Relaxed point defects in Mg4As2O (I4/mmm)

Each is one defect in a periodic cell, named by the atoms that it adds and removes. Nearby atoms may have rearranged, and its site needn't be the most stable one. Unless it was free, the lattice is the bulk crystal's, which may come from another functional.

One O vacancy (As18Mg36O8, charge +2), loosely relaxed in r2SCAN+rVV10:
62
Lattice="-6.1186 -6.1186 -6.8696 -6.1186 6.1186 -6.8696 6.1186 -6.1186 -6.8696" pbc="T T T"
Mg -4.153 -8.081 -16.04
Mg -4.102 -4.094 -16.05
As -2.064 -6.142 -15.682
As -6.129 -2.054 -15.681
As -2.037 -2.08 -15.668
As -10.306 -1.918 -15.609
Mg -2.046 -8.137 -13.736
Mg -4.073 -6.121 -13.74
Mg -6.117 -4.068 -13.74
O -4.076 -4.08 -13.702
Mg -2.046 -4.107 -13.746
Mg -8.135 -2.05 -13.742
Mg -4.101 -2.051 -13.74
Mg -6.117 -0.004 -13.741
O -4.116 -0.004 -13.725
Mg -2.137 -0.003 -13.738
As -1.93 -1.924 -11.871
As -2.035 -10.159 -11.81
As -2.06 -6.102 -11.798
As -6.107 -2.057 -11.801
Mg -0.026 -8.111 -11.43
Mg -4.148 -4.159 -11.443
Mg -8.133 -4.089 -11.432
Mg 0.029 -4.128 -11.43
Mg -8.098 -0.022 -11.432
Mg -4.14 0.014 -11.437
Mg 0.003 -0.008 -11.249
Mg -1.979 -6.105 -9.176
Mg 1.985 -6.142 -9.182
Mg -6.088 -1.996 -9.183
Mg -2.017 -2.034 -9.179
Mg -6.144 1.986 -9.182
Mg -1.96 1.951 -9.172
As 0.021 -4.072 -8.807
As -4.079 -4.039 -8.807
As -4.054 0.021 -8.808
As 4.186 -4.212 -8.737
As 0.003 -0.001 -8.738
Mg -3.978 -6.122 -6.874
O -1.999 -6.121 -6.882
Mg -2.017 -4.074 -6.872
Mg 2.02 -4.074 -6.868
Mg -6.118 -3.98 -6.871
Mg 0.002 -2.055 -6.872
O -6.117 -1.997 -6.877
Mg -4.069 -2.022 -6.878
O 2.043 -2.044 -6.905
Mg -6.119 -0.003 -6.872
Mg -2.04 -0.003 -6.872
O -6.116 1.99 -6.872
Mg -4.069 2.016 -6.866
O -2.04 2.038 -6.91
Mg -6.117 3.973 -6.87
O -2.04 -2.044 -6.841
As -4.184 -4.211 -5.006
As 0.002 -0.002 -5.006
As -0.018 -4.069 -4.934
As -4.054 -0.027 -4.94
As -4.077 4.038 -4.94
Mg -1.962 -1.96 -4.571
Mg 2.018 -2.029 -4.564
Mg 0.001 -0.003 -2.493

One O vacancy (As18Mg36O8, charge +1, atomic moments summing to 0.2 μB), loosely relaxed in r2SCAN+rVV10:
62
Lattice="-6.1186 -6.1186 -6.8696 -6.1186 6.1186 -6.8696 6.1186 -6.1186 -6.8696" pbc="T T T"
Mg -4.094 -4.096 -16.053
As -2.046 -6.12 -15.673
As -6.111 -2.049 -15.676
As -2.02 -2.023 -15.655
As -10.227 -2.003 -15.643
Mg -2.041 -8.151 -13.744
Mg -4.066 -6.122 -13.741
Mg -6.117 -4.069 -13.741
O -4.074 -4.08 -13.711
Mg -2.04 -4.093 -13.737
Mg -8.141 -2.047 -13.745
Mg -4.091 -2.046 -13.737
Mg -6.117 -0.003 -13.741
O -4.102 -0.004 -13.728
Mg -2.097 -0.004 -13.739
As -2.043 -6.126 -11.806
As -6.121 -2.049 -11.805
As -2.004 -2.002 -11.831
Mg -0.008 -8.141 -11.435
Mg -8.14 -4.091 -11.431
Mg -4.107 -4.112 -11.444
Mg 0.01 -4.102 -11.436
Mg -8.128 -0.01 -11.431
Mg -4.108 0.005 -11.436
Mg 0.004 -0.005 -11.295
Mg -2.008 -6.117 -9.177
Mg 2.012 -6.13 -9.181
Mg -6.107 -2.023 -9.177
Mg -2.024 -2.034 -9.18
Mg 2.01 -2.012 -9.169
Mg -6.124 2.014 -9.177
Mg -2.007 2.001 -9.17
As -4.101 -4.101 -8.786
As 0.005 -4.076 -8.81
As 4.109 -4.123 -8.777
As -4.07 -0.001 -8.813
As 0 -0.002 -8.73
Mg -4.018 -6.122 -6.872
O -2.014 -6.122 -6.879
Mg -2.022 -4.079 -6.87
Mg 2.026 -4.079 -6.872
Mg -6.118 -4.025 -6.871
Mg 0.002 -2.056 -6.872
O -6.117 -2.018 -6.876
Mg -4.074 -2.029 -6.87
O -2.041 -2.045 -6.853
O 2.044 -2.045 -6.895
Mg -6.114 -0.003 -6.872
Mg -2.053 -0.003 -6.872
O -6.116 2.012 -6.872
Mg -4.074 2.023 -6.875
O -2.04 2.038 -6.899
Mg -6.118 4.018 -6.872
As -4.106 -4.122 -4.97
As 4.101 -4.101 -4.959
As -0.001 -0.002 -5.014
As -4.097 4.093 -4.961
As -0.002 -4.075 -4.933
As -4.07 -0.005 -4.929
Mg -2.005 -2.01 -4.573
Mg 2.024 -2.03 -4.562
Mg 0.001 -0.002 -2.447

One As vacancy (As17Mg36O9, charge +3), loosely relaxed in r2SCAN+rVV10:
62
Lattice="-6.1186 -6.1186 -6.8696 -6.1186 6.1186 -6.8696 6.1186 -6.1186 -6.8696" pbc="T T T"
Mg -6.117 -6.115 -18.509
Mg -3.854 -3.864 -16.052
Mg -3.851 -8.375 -16.049
As -1.992 -10.238 -15.676
As -2.116 -6.114 -15.668
As -6.115 -2.148 -15.683
As -1.987 -1.995 -15.672
O -8.153 -4.08 -13.809
O -4.077 -4.076 -13.791
Mg -2.021 -8.169 -13.716
Mg 0.002 -6.118 -13.726
Mg -2.018 -4.068 -13.712
Mg -8.162 -2.02 -13.727
Mg -4.073 -2.018 -13.724
Mg -3.95 -6.117 -13.639
Mg -6.116 -3.95 -13.641
As -6.116 -6.119 -12.035
As -2.029 -6.122 -11.788
As -10.217 -2.006 -11.789
As -6.12 -2.018 -11.794
As -2.016 -2.005 -11.79
Mg -4.055 -8.18 -11.406
Mg 0 -8.171 -11.422
Mg -8.179 -4.054 -11.408
Mg -4.057 -4.055 -11.412
Mg 0.002 -4.064 -11.422
Mg -8.152 0.002 -11.411
Mg -4.083 0.004 -11.41
Mg -6.115 -6.114 -9.23
Mg -2.091 -6.117 -9.161
Mg 2.092 -6.121 -9.16
Mg -2.269 -2.26 -9.184
Mg -6.115 -2.054 -9.156
Mg -6.118 2.049 -9.157
Mg -2.263 2.256 -9.18
As -4.123 -4.119 -8.808
As -0.003 -3.967 -8.815
As -3.996 -0.002 -8.8
As -4.128 4.123 -8.802
O -6.117 -6.118 -6.873
Mg -4.072 -6.116 -6.893
O -2.026 -6.118 -6.946
Mg 0.001 -6.118 -6.873
O 2.028 -6.117 -6.946
Mg 4.075 -6.116 -6.892
Mg -6.117 -4.075 -6.896
Mg -2.045 -4.099 -6.856
Mg 2.046 -4.097 -6.859
O -6.118 -2.033 -6.903
O -2.037 -2.04 -6.926
O 2.037 -2.036 -6.944
O -6.116 2.034 -6.904
Mg -6.116 4.077 -6.895
Mg 0 -2.166 -6.772
Mg -4.097 -2.052 -6.845
Mg -2.165 0 -6.769
Mg -4.095 2.051 -6.845
As -4.098 -4.113 -4.916
As 0.006 -4.099 -4.928
As 4.095 -4.112 -4.918
As -4.089 0.001 -4.918
Mg -2.061 -2.063 -4.545

One As vacancy (As17Mg36O9, charge -3, atomic moments summing to 0.6 μB), relaxed in r2SCAN+rVV10:
62
Lattice="-6.1186 -6.1186 -6.8696 -6.1186 6.1186 -6.8696 6.1186 -6.1186 -6.8696" pbc="T T T"
Mg -6.117 -6.113 -16.31
Mg -8.172 -3.973 -16.152
Mg -4.064 -3.968 -16.162
As -2.011 -6.116 -15.693
As -10.154 -2.047 -15.718
As -2.082 -2.048 -15.721
As -6.117 -1.936 -15.665
Mg -6.117 -4.126 -13.963
Mg -4.151 -6.114 -13.945
Mg -2.051 -8.155 -13.762
Mg -2.055 -4.079 -13.753
Mg 0.001 -10.241 -13.652
O -8.146 -4.082 -13.677
O -4.091 -4.085 -13.669
Mg -8.153 -2.048 -13.723
Mg -4.082 -2.05 -13.724
Mg -10.236 0 -13.667
O -8.178 0.001 -13.702
O -4.056 -0.001 -13.69
Mg -1.998 -0.001 -13.663
Mg 0.001 -1.994 -13.634
As -2.054 -10.142 -11.885
As -2.005 -6.124 -11.851
As -2.053 -2.089 -11.875
As -6.121 -2.024 -11.813
Mg -4.112 -8.113 -11.524
Mg -8.116 -4.118 -11.523
Mg -4.121 -4.123 -11.524
Mg -8.173 0 -11.458
Mg -4.062 -0.003 -11.459
Mg 0.002 -8.139 -11.447
Mg -0.001 -4.094 -11.444
Mg -2.043 -2.147 -9.268
Mg 2.046 -2.148 -9.264
Mg -2.035 -6.121 -9.188
Mg 2.039 -6.121 -9.192
Mg -6.119 -2.091 -9.169
Mg -6.117 2.098 -9.166
As -4.038 -4.071 -8.856
As 4.038 -4.074 -8.854
As 0.006 -4.183 -8.797
As -4.106 0.008 -8.827
Mg 0.003 -1.99 -7.083
Mg -1.965 0.006 -7.074
Mg 0.002 -6.118 -6.871
Mg -2.033 -4.07 -6.863
Mg 2.039 -4.071 -6.856
O -6.117 -2.064 -6.943
Mg -4.063 -2.035 -6.897
Mg -6.117 0.002 -6.911
Mg -4.063 2.04 -6.881
O -6.118 2.067 -6.93
O -2.026 -2.032 -6.849
O 2.032 -2.034 -6.842
As -4.059 -4.023 -5.024
As -4.109 -0.004 -4.982
As -4.062 4.03 -5.006
As 0.001 -4.086 -4.947
As 0 -0.013 -4.927
Mg -2 -1.995 -4.656
Mg 0 -0.003 -2.301
O 0.001 -0.001 -0.263

One As vacancy (As17Mg36O9, charge +1), relaxed in r2SCAN+rVV10:
62
Lattice="-6.1186 -6.1186 -6.8696 -6.1186 6.1186 -6.8696 6.1186 -6.1186 -6.8696" pbc="T T T"
Mg -6.117 -6.115 -17.659
Mg -3.911 -8.297 -16.056
Mg -3.91 -3.942 -16.054
As -1.992 -6.118 -15.695
As -6.119 -2.02 -15.694
As -2 -10.215 -15.647
As -2.002 -2.021 -15.647
O -4.086 -8.148 -13.924
O -4.086 -4.089 -13.922
Mg -4.046 -6.118 -13.817
Mg -6.118 -4.035 -13.806
Mg 0.002 -10.231 -13.662
Mg -2.028 -8.162 -13.719
Mg 0.002 -6.118 -13.733
Mg -2.029 -4.074 -13.718
Mg -8.153 -2.033 -13.749
Mg -4.081 -2.033 -13.749
Mg 0 -2.005 -13.661
Mg -10.228 0.002 -13.68
O -8.161 0.001 -13.726
O -4.073 0.001 -13.727
Mg -2.007 0.001 -13.68
O 0.002 -8.164 -13.64
O 0.001 -4.071 -13.637
As -6.117 -6.118 -11.971
As -2.101 -6.119 -11.822
As -6.117 -2.086 -11.848
As -10.193 -2.02 -11.793
As -2.042 -2.019 -11.788
Mg -8.152 0.001 -11.461
Mg -4.083 0.002 -11.461
Mg 0.001 -8.158 -11.442
Mg -4.092 -8.134 -11.397
Mg -4.093 -4.1 -11.395
Mg 0.002 -4.075 -11.442
Mg -2.056 -6.118 -9.176
Mg 2.058 -6.119 -9.176
Mg -2.203 -2.177 -9.185
Mg -6.116 -2.069 -9.201
Mg -6.118 2.07 -9.202
Mg -2.207 2.179 -9.186
As -4.114 -4.094 -8.777
As 0.003 -4.095 -8.823
As -4.124 0.002 -8.826
As -4.116 4.099 -8.776
O -2.03 -2.029 -7.05
O -2.031 2.031 -7.055
O -6.117 -6.118 -7.033
Mg 0.002 -6.117 -6.892
Mg -2.035 -4.084 -6.88
Mg 2.038 -4.084 -6.881
Mg 0.002 -2.082 -6.936
Mg -2.071 0.001 -6.948
Mg -4.087 -2.042 -6.849
Mg -4.087 2.044 -6.85
As 0.002 -4.033 -4.979
As -4.015 -0.001 -4.951
As -4.074 -4.1 -4.917
As 4.078 -4.101 -4.92
Mg -2.024 -2.015 -4.526
Mg -2.023 2.019 -4.525
Mg 0.001 0 -2.273

One As vacancy (As17Mg36O9, charge -1), relaxed in r2SCAN+rVV10:
62
Lattice="-6.1186 -6.1186 -6.8696 -6.1186 6.1186 -6.8696 6.1186 -6.1186 -6.8696" pbc="T T T"
Mg -6.117 -6.119 -16.578
Mg -8.181 -3.867 -16.1
Mg -4.048 -3.865 -16.092
As -2.097 -6.116 -15.723
As -10.171 -2.006 -15.713
As -2.061 -2.002 -15.708
As -6.119 -1.905 -15.651
Mg -4.08 -6.119 -13.854
Mg -6.12 -4.06 -13.936
Mg -2.034 -8.173 -13.769
Mg -2.034 -4.063 -13.768
Mg 0.001 -10.245 -13.654
O -8.156 -4.06 -13.733
O -4.081 -4.062 -13.748
Mg -8.164 -2.021 -13.701
Mg -4.072 -2.021 -13.701
Mg 0.001 -1.99 -13.652
Mg -10.247 0.001 -13.66
Mg -6.117 0 -13.72
Mg -1.988 0.001 -13.661
O -8.184 0.001 -13.629
O -4.051 0.001 -13.631
As -6.114 -6.118 -11.962
As -2.014 -6.119 -11.875
As -2.014 -10.162 -11.842
As -6.115 -2.052 -11.811
As -2.018 -2.08 -11.842
Mg -8.134 -4.078 -11.522
Mg -4.102 -4.078 -11.518
Mg -8.172 0.001 -11.456
Mg -4.062 0.001 -11.456
Mg 0.002 -8.134 -11.42
Mg 0 -4.098 -11.418
Mg -2.045 -6.119 -9.214
Mg 2.048 -6.117 -9.214
Mg -2.066 -2.254 -9.225
Mg 2.062 -2.251 -9.23
Mg -6.118 -2.137 -9.174
Mg -6.117 2.137 -9.172
As 0.001 -4.213 -8.778
As -4.054 -4.111 -8.841
As 4.055 -4.108 -8.844
As -4.017 0.003 -8.848
O -6.117 -6.118 -7.132
Mg 0.003 -2.057 -7.067
O -6.117 -2.059 -7.004
Mg -2.034 0.003 -6.983
O -6.117 2.06 -7.002
Mg -4.081 -2.054 -6.898
O -2.035 -2.054 -6.88
O 2.04 -2.055 -6.872
Mg -6.118 0.001 -6.928
Mg -4.081 2.056 -6.897
Mg -2.045 -4.096 -6.832
Mg 2.049 -4.096 -6.833
As -4.101 -4.042 -4.965
As -4.104 -0.003 -5.006
As -4.1 4.04 -4.975
As 0.001 -4.066 -4.942
Mg 2.017 -2.036 -4.651
Mg -2.013 -2.035 -4.647
Mg 0 0.001 -2.315

One As vacancy (As17Mg36O9, charge +2, atomic moments summing to 0.2 μB), relaxed in r2SCAN+rVV10:
62
Lattice="-6.1186 -6.1186 -6.8696 -6.1186 6.1186 -6.8696 6.1186 -6.1186 -6.8696" pbc="T T T"
O -6.117 -6.117 -20.473
Mg -6.118 -6.116 -18.323
Mg -3.886 -8.326 -16.052
Mg -3.886 -3.912 -16.051
As -2.015 -6.116 -15.681
As -6.117 -2.05 -15.695
As -1.973 -10.242 -15.63
As -1.974 -1.991 -15.632
O -4.088 -8.148 -13.931
O -8.147 -4.089 -13.933
O -4.089 -4.089 -13.927
Mg -4.011 -6.119 -13.754
Mg -6.118 -4.007 -13.753
Mg 0.002 -10.199 -13.699
Mg -2.029 -8.158 -13.713
Mg 0.001 -6.118 -13.721
Mg -2.029 -4.077 -13.712
Mg -8.153 -2.032 -13.736
Mg -4.082 -2.032 -13.736
Mg 0.001 -2.036 -13.699
Mg -10.198 0.001 -13.703
Mg -2.036 0 -13.703
O 0.002 -8.153 -13.648
O 0.001 -4.082 -13.648
As -6.117 -6.118 -11.996
As -2.097 -6.12 -11.806
As -6.117 -2.074 -11.835
As -10.179 -2.036 -11.786
As -2.055 -2.036 -11.783
Mg 0 -8.164 -11.44
Mg -4.082 -8.148 -11.374
Mg -4.083 -4.087 -11.376
Mg 0.002 -4.068 -11.44
Mg -8.155 0.001 -11.442
Mg -4.079 0.002 -11.442
Mg -6.118 -6.118 -9.225
Mg -2.045 -6.117 -9.165
Mg 2.048 -6.12 -9.165
Mg -2.228 -2.206 -9.181
Mg -6.116 -2.042 -9.191
Mg -6.119 2.042 -9.19
Mg -2.231 2.208 -9.183
As -4.142 -4.123 -8.762
As 0.001 -4.065 -8.828
As -4.101 0.001 -8.809
As -4.143 4.128 -8.762
O -2.028 -2.029 -7.054
O -2.032 -6.117 -6.88
Mg 0.002 -6.117 -6.881
O 2.035 -6.118 -6.88
Mg -2.033 -4.086 -6.866
Mg 2.036 -4.086 -6.867
Mg 0.002 -2.11 -6.883
Mg -2.105 0.001 -6.883
Mg -4.087 -2.041 -6.842
Mg -4.087 2.042 -6.843
As 0.003 -4.045 -4.963
As -4.06 -4.084 -4.913
As 4.063 -4.084 -4.916
As -4.02 0 -4.938
Mg -2.033 -2.029 -4.507
Mg -2.033 2.033 -4.504

One As vacancy (As17Mg36O9, charge -2, atomic moments summing to 0.3 μB), relaxed in r2SCAN+rVV10:
62
Lattice="-6.1186 -6.1186 -6.8696 -6.1186 6.1186 -6.8696 6.1186 -6.1186 -6.8696" pbc="T T T"
Mg -6.116 -6.116 -16.353
Mg -8.213 -3.937 -16.112
Mg -4.03 -3.932 -16.126
As -1.984 -6.114 -15.687
As -10.19 -2.031 -15.717
As -2.05 -2.036 -15.713
As -6.114 -1.928 -15.678
Mg -4.093 -6.113 -13.953
Mg -6.115 -4.084 -13.979
Mg -2.036 -8.167 -13.749
O -8.161 -4.065 -13.724
O -4.072 -4.066 -13.694
Mg -2.038 -4.067 -13.735
Mg -8.158 -2.033 -13.72
Mg -4.075 -2.033 -13.713
Mg -10.242 -0.002 -13.675
O -8.182 0 -13.711
O -4.052 0 -13.696
Mg -1.992 0.001 -13.669
Mg 0 -10.25 -13.649
Mg 0.002 -1.985 -13.635
As -2.048 -10.169 -11.848
As -2.032 -6.125 -11.845
As -2.043 -2.057 -11.843
As -6.122 -2.034 -11.827
Mg -4.105 -8.127 -11.532
Mg -0.003 -8.142 -11.451
Mg -8.125 -4.102 -11.536
Mg -4.111 -4.104 -11.535
Mg -8.171 -0.004 -11.451
Mg -4.063 -0.001 -11.451
Mg 0.002 -4.087 -11.446
Mg -6.118 -6.117 -9.194
Mg -2.036 -6.119 -9.187
Mg 2.04 -6.12 -9.191
Mg -2.076 -2.185 -9.232
Mg 2.083 -2.186 -9.229
Mg -6.118 -2.086 -9.175
Mg -6.118 2.089 -9.172
As -4.071 -4.084 -8.851
As 4.073 -4.09 -8.85
As 0.004 -4.193 -8.804
As -4.134 0.007 -8.818
Mg 0.001 -2.032 -7.102
Mg -2.024 0.003 -7.081
Mg 0.002 -6.12 -6.878
Mg -2.041 -4.087 -6.851
O -6.117 -2.066 -6.89
O -2.044 -2.052 -6.872
O 2.046 -2.051 -6.879
Mg -4.08 -2.05 -6.88
Mg -6.118 0.002 -6.893
O -6.118 2.068 -6.875
Mg -4.08 2.053 -6.87
Mg 2.045 -4.087 -6.85
As 0 -0.005 -5.091
As -4.069 -4.057 -4.987
As 0.002 -4.078 -4.962
As -4.082 -0.003 -4.981
As -4.064 4.056 -4.973
Mg -2.007 -2.008 -4.664
O 0.001 -0.001 -0.269

One interstitial O atom (As18Mg36O10, charge -2), relaxed in r2SCAN+rVV10:
64
Lattice="-6.1186 -6.1186 -6.8696 -6.1186 6.1186 -6.8696 6.1186 -6.1186 -6.8696" pbc="T T T"
Mg -6.051 -6.134 -18.305
Mg -3.982 -8.2 -16.14
Mg -4.163 -4.081 -16.063
As -2.039 -6.21 -15.69
As -10.221 -1.986 -15.706
As -6.094 -1.984 -15.707
As -2.041 -1.945 -15.689
As -2.043 -10.189 -15.633
O -4.084 -4.08 -13.994
Mg -2.039 -4.079 -13.864
Mg -8.158 -1.989 -13.808
Mg -2.04 -8.103 -13.685
Mg -4.105 -6.1 -13.73
Mg -6.109 -4.081 -13.714
Mg -4.104 -2.058 -13.73
Mg -2.038 -0.054 -13.682
Mg -0.119 -10.198 -13.61
O -4.054 -8.125 -13.511
O -0.027 -8.124 -13.51
O -4.051 -0.034 -13.507
O -0.025 -0.034 -13.507
As -2.044 -6.109 -11.91
As -10.124 -2.029 -11.896
As -6.19 -2.031 -11.9
As -2.036 -2.045 -11.912
As -2.037 -10.197 -11.726
Mg -8.158 0.123 -11.46
Mg 0.065 -8.143 -11.436
Mg -4.142 -0.013 -11.437
Mg -3.568 -4.07 -10.953
Mg -0.51 -4.075 -10.956
O -2.039 -4.063 -9.63
Mg -2.039 -6.181 -9.284
Mg 2.141 -6.083 -9.274
Mg -6.218 -2.08 -9.271
Mg -2.036 -1.963 -9.288
Mg -6.033 2.037 -9.193
Mg -2.038 2.039 -9.136
As -4.105 -0.053 -8.84
As 0.026 -0.056 -8.835
As -4.586 -4.086 -8.63
As 0.509 -4.089 -8.632
Mg -2.039 -4.079 -7.546
O -2.039 -6.048 -7.165
O -2.039 -2.112 -7.174
O -6.114 2.039 -7.125
O -2.039 2.038 -7.019
Mg -4.101 -6.046 -6.901
Mg 0.023 -6.045 -6.901
Mg -4.101 -2.114 -6.903
Mg 0.022 -2.118 -6.901
Mg -2.042 -0.052 -6.937
Mg -6.092 0.019 -6.86
Mg -6.09 4.06 -6.86
Mg -4.089 2.038 -6.842
Mg 2.159 -4.08 -6.738
As -4.008 -0.017 -5.029
As -0.078 -0.017 -5.032
As -4.017 -4.078 -4.929
As -0.058 -4.081 -4.925
Mg -2.039 -2.161 -4.588
Mg 1.976 -2.023 -4.567
Mg -2.04 2.04 -4.559
Mg -0.1 0.036 -2.401

One interstitial O atom (As18Mg36O10, charge -1, atomic moments summing to 0.6 μB), loosely relaxed in r2SCAN+rVV10:
64
Lattice="-6.1186 -6.1186 -6.8696 -6.1186 6.1186 -6.8696 6.1186 -6.1186 -6.8696" pbc="T T T"
Mg -6.049 -6.135 -18.309
Mg -3.987 -8.096 -16.163
Mg -4.143 -4.08 -16.076
As -2.039 -6.182 -15.683
As -10.235 -1.99 -15.707
As -6.08 -1.99 -15.708
As -2.039 -1.972 -15.68
As -2.039 -10.195 -15.618
O -4.076 -4.08 -13.978
Mg -2.04 -4.079 -13.862
Mg -8.158 -2.001 -13.806
Mg -2.04 -8.113 -13.687
Mg -4.102 -6.095 -13.716
Mg -6.107 -4.081 -13.719
Mg -4.101 -2.063 -13.717
Mg -2.039 -0.044 -13.686
Mg -0.094 -10.197 -13.588
O -4.055 -8.126 -13.518
O -0.025 -8.126 -13.518
O -4.054 -0.031 -13.518
O -0.023 -0.031 -13.519
As -2.043 -6.108 -11.873
As -2.036 -2.052 -11.873
As -10.118 -2.024 -11.909
As -6.196 -2.024 -11.911
Mg -8.158 0.09 -11.463
Mg 0.068 -8.141 -11.439
Mg -4.146 -0.016 -11.439
Mg -3.553 -4.077 -10.998
Mg -0.519 -4.081 -11.002
O -2.039 -4.08 -9.42
Mg -2.04 -6.176 -9.251
Mg 2.132 -6.181 -9.293
Mg -6.211 -1.977 -9.295
Mg -2.036 -1.983 -9.251
Mg -6.054 2.039 -9.206
Mg -2.039 2.039 -9.15
As -4.117 -0.047 -8.839
As 0.04 -0.047 -8.839
As -4.648 -4.076 -8.738
As 0.569 -4.079 -8.738
Mg -2.039 -4.079 -7.361
O -2.039 -6.059 -7.167
O -2.039 -2.1 -7.168
O -6.121 2.039 -7.109
O -2.039 2.039 -7.041
Mg -4.108 -6.074 -6.911
Mg 0.03 -6.074 -6.911
Mg -4.109 -2.084 -6.912
Mg 0.029 -2.083 -6.91
Mg -2.04 -0.039 -6.936
Mg -4.09 2.038 -6.85
Mg -6.097 0.023 -6.848
Mg -6.095 4.055 -6.847
Mg 2.134 -4.079 -6.718
As -3.997 -4.08 -4.971
As -0.081 -4.08 -4.971
As -4.003 -0.019 -5.04
As -0.082 -0.02 -5.036
As 4.08 -4.081 -4.87
Mg -2.039 -2.129 -4.59
Mg 1.971 -2.022 -4.568
Mg -2.04 2.039 -4.562
Mg -0.091 -0.061 -2.421

One interstitial As atom (As19Mg36O9, charge +1), relaxed in r2SCAN+rVV10:
64
Lattice="-6.1186 -6.1186 -6.8696 -6.1186 6.1186 -6.8696 6.1186 -6.1186 -6.8696" pbc="T T T"
Mg -5.96 -5.974 -18.321
Mg -3.931 -8.127 -16.054
Mg -3.94 -4.043 -16.098
Mg -8.116 -3.878 -16.127
As -5.67 -6.116 -15.683
As -6.025 -2.051 -15.687
As -2.004 -10.133 -15.619
As -2.004 -2.065 -15.588
As -2.003 -6.047 -15.547
Mg -6.076 -4.089 -13.822
Mg -8.122 -2.067 -13.716
Mg -4.082 -2.005 -13.696
O -4.043 -8.134 -13.568
Mg -2.003 -8.136 -13.611
O 0.037 -8.133 -13.564
Mg -3.987 -6.092 -13.62
Mg -0.022 -6.092 -13.615
Mg -2.003 -4.056 -13.584
O -4.038 -4.016 -13.497
O 0.032 -4.016 -13.495
As -2 -10.138 -11.848
As -6.143 -6.09 -11.789
As -10.087 -2.017 -11.835
As -6.158 -2.02 -11.837
As -2.003 -1.769 -11.825
As -2.005 -6.034 -11.695
Mg -4.164 0.147 -11.459
Mg 0.101 -8.158 -11.444
Mg -4.323 -4.133 -11.43
Mg 0.32 -4.13 -11.429
Mg -8.123 -4.09 -11.336
Mg -8.123 -0.01 -11.339
Mg -2.001 -3.039 -9.593
As -2.016 -0.492 -9.548
Mg -6.198 -2.011 -9.189
Mg -6.187 2.079 -9.232
Mg -2.003 -6.285 -9.131
Mg -6.091 -6.129 -9.141
Mg 2.085 -6.13 -9.143
As -4.157 -4.078 -8.794
As 0.15 -4.081 -8.791
As -4.466 0.001 -8.816
As -4.097 4.068 -8.819
O -2.004 1.98 -7.139
O -2.004 -6.122 -7.023
Mg -4.029 -2.006 -6.955
Mg 0.023 -2.007 -6.951
Mg -4.049 2.028 -6.956
O -6.062 -6.083 -6.921
Mg -4.022 -6.107 -6.904
Mg 0.014 -6.109 -6.904
O 2.056 -6.083 -6.912
Mg 4.117 -6.036 -6.881
Mg -2.003 -4.065 -6.785
Mg -6.09 -4.032 -6.848
Mg 2.084 -4.032 -6.849
Mg -1.999 -0.019 -6.771
Mg -6.04 4.114 -6.828
O -2.004 -2.032 -6.645
As -4.007 -4.102 -4.971
As 0.002 -4.1 -4.972
As -3.982 0.028 -4.92
Mg -2.005 -2.032 -4.558
Mg 2.013 -2.038 -4.575

One interstitial As atom (As19Mg36O9, charge +3), relaxed in r2SCAN+rVV10:
64
Lattice="-6.1186 -6.1186 -6.8696 -6.1186 6.1186 -6.8696 6.1186 -6.1186 -6.8696" pbc="T T T"
As -4.081 -6.132 -17.106
Mg -4.082 -3.472 -16.057
As -1.911 -10.268 -15.693
As -6.255 -1.996 -15.687
As -1.91 -1.999 -15.688
As -10.202 -2.012 -15.524
O -4.084 -4.082 -14.109
Mg -4.082 -6.135 -13.972
Mg -2.046 -8.169 -13.846
Mg -6.119 -4.103 -13.845
Mg -2.046 -4.105 -13.847
Mg -0.035 -10.226 -13.661
Mg 0.048 -6.135 -13.667
Mg -8.134 -2.045 -13.662
Mg -4.083 -2.05 -13.651
Mg -0.035 -2.045 -13.663
O 0.009 -8.196 -13.574
O 0.009 -4.074 -13.569
Mg -10.202 -0.016 -13.603
O -8.129 -0.017 -13.482
O -0.038 -0.017 -13.488
As -6.004 -6.138 -11.912
As -2.163 -6.136 -11.913
As -6.001 -2.134 -11.836
As -2.165 -2.133 -11.836
Mg -7.613 -0.017 -11.463
Mg -0.55 -0.02 -11.462
Mg -0.169 -8.113 -11.444
Mg -7.994 -4.162 -11.443
Mg -0.172 -4.158 -11.445
Mg -4.079 -0.017 -11.364
Mg -4.081 -8.107 -11.312
Mg -4.082 -4.165 -11.309
Mg -6.072 -6.137 -9.262
Mg -2.092 -6.136 -9.27
Mg 2.036 -6.135 -9.157
Mg 2.035 -2.678 -9.186
Mg -6.038 -2.111 -9.193
Mg -2.126 -2.111 -9.189
Mg -6.039 2.073 -9.199
Mg -2.126 2.078 -9.197
As -7.816 -0.018 -8.883
As -0.343 -0.014 -8.879
As -0.133 -4.151 -8.821
As -4.084 -4.145 -8.655
As -4.08 -0.015 -8.713
O 2.036 -2.071 -7.235
Mg 0.015 -6.134 -6.987
O 2.035 -6.136 -7.011
Mg 4.054 -6.134 -6.987
Mg -0.001 -2.051 -6.976
Mg -2.017 -4.108 -6.792
Mg 2.039 -4.103 -6.78
Mg -4.082 -2.023 -6.827
Mg -2.094 -0.017 -6.795
Mg -4.082 1.989 -6.827
O -2.055 -2.078 -6.704
O -2.055 2.045 -6.699
As 0.117 -4.024 -4.964
As 3.956 -4.022 -4.963
As -4.086 -0.017 -4.861
As -4.084 -4.066 -4.829
As -4.087 4.041 -4.828
Mg -1.88 -1.993 -4.573
